Relaxed crystal structures

Sc4NiPd3 (Im-3m), relaxed in r2SCAN:
{"group": "Im-3m", "cell": {"a": 6.524}, "sites": [["Ni", "2a", 0, 0, 0], ["Pd", "6b", 0, 0.5, 0.5], ["Sc", "8c", 0.25, 0.25, 0.25]]}

NiPd3Be4 (P4/mmm), relaxed in r2SCAN:
{"group": "P4/mmm", "cell": {"a": 2.776, "c": 10.924}, "sites": [["Be", "2g", 0, 0, 0.106], ["Be", "2g", 0, 0, 0.369], ["Ni", "1c", 0.5, 0.5, 0], ["Pd", "1d", 0.5, 0.5, 0.5], ["Pd", "2h", 0.5, 0.5, 0.2417]]}

Ti4Ni3Pd9 (P-6m2), relaxed in r2SCAN:
{"group": "P-6m2", "cell": {"a": 5.429, "c": 8.776}, "sites": [["Ti", "1c", "1/3", "2/3", 0], ["Ti", "1f", "2/3", "1/3", 0.5], ["Ti", "2g", 0, 0, 0.2343], ["Ni", "3j", 0.8357, 0.1643, 0], ["Pd", "3k", 0.1669, 0.8331, 0.5], ["Pd", "6n", 0.5011, 0.4989, 0.2404]]}

Hf4Ni3Pd9 (P-6m2), relaxed in r2SCAN:
{"group": "P-6m2", "cell": {"a": 5.55, "c": 9.029}, "sites": [["Hf", "1c", "1/3", "2/3", 0], ["Hf", "1f", "2/3", "1/3", 0.5], ["Hf", "2g", 0, 0, 0.2348], ["Ni", "3j", 0.8259, 0.1741, 0], ["Pd", "3k", 0.1687, 0.8313, 0.5], ["Pd", "6n", 0.5015, 0.4985, 0.2428]]}

Ti2Ni3Pd3 (P63/mmc), relaxed in r2SCAN:
{"group": "P6_3/mmc", "cell": {"a": 5.333, "c": 8.576}, "sites": [["Ti", "2a", 0, 0, 0], ["Ti", "2c", "1/3", "2/3", 0.25], ["Pd", "6g", 0.5, 0, 0], ["Ni", "6h", 0.8336, 0.6672, 0.25]]}

Ti2Ni3Pd3 (P3m1), relaxed in r2SCAN:
{"group": "P3m1", "cell": {"a": 5.332, "c": 8.571}, "sites": [["Ti", "1b", "1/3", "2/3", 0.005], ["Ni", "3d", 0.8294, 0.1706, -0.001], ["Ti", "1a", 0, 0, 0.2248], ["Ni", "3d", 0.5034, 0.4966, 0.232], ["Ti", "1c", "2/3", "1/3", 0.4766], ["Pd", "3d", 0.1681, 0.8319, 0.4807], ["Ti", "1a", 0, 0, 0.7583], ["Pd", "3d", 0.5008, 0.4992, 0.7496]]}

NiPd3Si4 (Pm), relaxed in r2SCAN:
{"group": "Pm", "cell": {"a": 5.488, "b": 3.415, "c": 6.008, "beta": 89.83}, "sites": [["Ni", "1a", 0.005, 0, 0.19], ["Pd", "1b", 0.4994, 0.5, 0.6891], ["Pd", "1b", 0.996, 0.5, 0.8102], ["Pd", "1a", 0.5065, 0, 0.3031], ["Si", "1a", 0.1679, 0, 0.557], ["Si", "1b", 0.3082, 0.5, 0.0799], ["Si", "1b", 0.8365, 0.5, 0.4087], ["Si", "1a", 0.6845, 0, 0.9295]]}

NiPd3AlSi3 (R3), relaxed in r2SCAN:
{"group": "R3", "cell": {"a": 6.722, "c": 8.215}, "sites": [["Ni", "3a", 0, 0, 0.143], ["Al", "3a", 0, 0, 0.8335], ["Pd", "9b", 0.3624, 0.4313, 0.2584], ["Si", "9b", 0.9555, 0.234, 0.3558]]}

PdSi (P213), relaxed in r2SCAN:
{"group": "P2_13", "cell": {"a": 4.839}, "sites": [["Pd", "4a", 0.1593, 0.1593, 0.1593], ["Si", "4a", 0.8451, 0.8451, 0.8451]]}

NiPd3Si4 (C2/m), relaxed in r2SCAN:
{"group": "C2/m", "cell": {"a": 12.045, "b": 3.768, "c": 5.145, "beta": 99.06}, "sites": [["Pd", "2a", 0, 0, 0], ["Ni", "2c", 0, 0, 0.5], ["Pd", "4i", 0.2072, 0, 0.3139], ["Si", "4i", 0.4391, 0, 0.6868], ["Si", "4i", 0.1829, 0, 0.8213]]}

NiPd3Si4 (Pmc21), relaxed in r2SCAN:
{"group": "Pmc2_1", "cell": {"a": 3.401, "b": 12.028, "c": 5.486}, "sites": [["Ni", "2a", 0, 0.0276, 0.505], ["Pd", "2b", 0.5, 0.2098, 0.4991], ["Pd", "2b", 0.5, 0.2725, 0.9987], ["Pd", "2a", 0, 0.47, 0.006], ["Si", "2b", 0.5, 0.0718, 0.8205], ["Si", "2a", 0, 0.1466, 0.1753], ["Si", "2a", 0, 0.3334, 0.6781], ["Si", "2b", 0.5, 0.4062, 0.3276]]}
